AuAgCl5 (C2/m)

AuAgCl5 was modelled from AuAgF5 (P-1; itself a constructed crystal) by replacing F by Cl.

r2SCAN: meta-GGA DFT (VASP), gave the structure
HSE06: hybrid DFT (VASP), at the r2SCAN geometry
PBEsol: plane-wave DFT (VASP), relaxed for itself
SevenNet-0: machine-learned potential, relaxed for itself

Computing times, on virtual CPUs of a shared AMD EPYC server
Method | k-points | One run
r2SCAN (VASP) | 9×7×6 | not given
r2SCAN (GPAW) | 9×7×6 | 36 min on 8 CPUs
PBEsol (VASP) | 9×7×6 | not given
HSE06 (VASP) | 8×6×6 | not given
SevenNet-0 | n/a | under 1 s on 1 CPU
One run is the wall time to compute the 7-atom cell from scratch, at fixed geometry with those k-points, plus any analysis of its bands, orbitals and charges, which differs between methods. HSE06 (VASP) takes its exact exchange from every second k-point along each axis.

An atom moved by 1.1 Å as the cell relaxed, so its bonds may not be those that it was built with. The cell's proportions changed by 120% as it relaxed. HSE06 tends to make a metal's bands too wide and its moments too large, so a GGA is often nearer to measurement. The density of states is a broadened average over interpolated bands, and can be 20% or more from the value at the Fermi level itself.

Formation energy (eV/atom): r2SCAN gives −0.449, PBEsol gives −0.357, SevenNet-0 gives −0.376
Volume per atom (Å³): r2SCAN gives 28.36, PBEsol gives 27.84, SevenNet-0 gives 31.59
Bulk modulus (GPa): SevenNet-0 gives 11
Density of states at E_F (states/eV per atom): r2SCAN gives 0.14, HSE06 gives 0.07, PBEsol gives 0.18

It has no band gap in r2SCAN, and the states at the Fermi level are mainly Cl p and Ag d. It has none in HSE06 either. Local-orbital vdW-DF-cx in the program SIESTA disagrees on the density of states at E_F, giving 0.39 states/eV per atom.

At 0 K, SevenNet-0 finds it unstable, with imaginary vibration in a supercell of 56 atoms (down to 32i cm⁻¹).

The crystal is monoclinic (C2/m). Its primitive cell in extended XYZ format, in Å:
7
Lattice="4.5391 1.6475 -0.1254 0.2746 6.2362 -1.1672 -1.4886 -2.408 7.52" pbc="T T T"
Cl 2.27 0.824 -0.063
Cl -0.316 1.278 5.364
Cl 3.641 4.197 0.863
Cl 0.127 -0.158 2.519
Cl 3.198 5.634 3.708
Ag 0 0 0
Au -0.607 1.914 3.176